Relaxed structures: MoTeSe on Mo0.25W0.75Te2

In the stack, the two sheets are strained by up to about 3% to share a cell.

The stack (Mo16Se13Te37W9), relaxed in r2SCAN+rVV10:
75
Lattice="12.3086 0 0 -6.1543 10.6595 0 0 0 24.7284" pbc="T T F"
Te 2.05 0 7.003
Te 8.206 0 7.006
Te -1.025 1.775 7.003
Te 5.129 1.778 7.003
Te 2.051 3.553 7.006
Te 8.204 3.553 7.003
Te -1.025 5.331 7.003
Te 5.129 5.328 7.003
Te -4.103 7.106 7.007
Te 2.05 7.106 7.003
Te -1.025 8.882 7.003
Te 5.129 8.884 7.003
Mo 0 -0.001 8.796
W 6.149 0 8.797
W 3.08 1.772 8.797
W 9.233 1.782 8.797
W -0.004 3.554 8.796
Mo 6.154 3.553 8.799
W -3.074 5.326 8.798
W 3.08 5.334 8.798
Mo 0.001 7.107 8.797
W 6.149 7.106 8.798
W -3.074 8.886 8.797
W 3.078 8.879 8.797
Te 8.203 0.003 10.591
Te -1.024 1.778 10.586
Te 5.13 1.776 10.597
Te 2.055 3.551 10.589
Te 8.205 3.557 10.595
Te -1.021 5.334 10.594
Te 5.129 5.328 10.598
Te 2.049 7.107 10.597
Te 8.205 7.106 10.593
Te -1.025 8.88 10.598
Te 5.124 8.884 10.592
Te -4.104 10.655 10.59
Se 2.205 0.721 14.272
Se 11.197 1.534 14.276
Se 7.883 2.354 14.265
Se 4.57 3.179 14.264
Se 1.253 3.999 14.27
Se -2.061 4.815 14.266
Se 6.938 5.636 14.262
Se 3.625 6.456 14.263
Se 0.309 7.276 14.263
Se -3.003 8.098 14.264
Se 5.996 8.915 14.27
Se 2.68 9.733 14.267
Se -0.636 10.558 14.263
Mo 0.311 0.17 15.879
Mo 9.304 0.989 15.878
Mo 5.99 1.81 15.876
Mo 2.677 2.632 15.878
Mo -0.638 3.45 15.878
Mo 8.357 4.269 15.877
Mo 5.044 5.09 15.876
Mo 1.73 5.911 15.876
Mo -1.584 6.73 15.875
Mo 7.413 7.549 15.877
Mo 4.098 8.369 15.877
Mo 0.783 9.189 15.875
Mo -2.53 10.01 15.876
Te 2.204 0.717 17.732
Te 11.199 1.537 17.732
Te 7.884 2.357 17.732
Te 4.57 3.177 17.732
Te 1.257 3.997 17.732
Te -2.057 4.816 17.732
Te 6.938 5.636 17.732
Te 3.624 6.457 17.732
Te 0.31 7.276 17.732
Te -3.004 8.096 17.732
Te 5.991 8.917 17.732
Te 2.677 9.736 17.732
Te -0.637 10.556 17.731
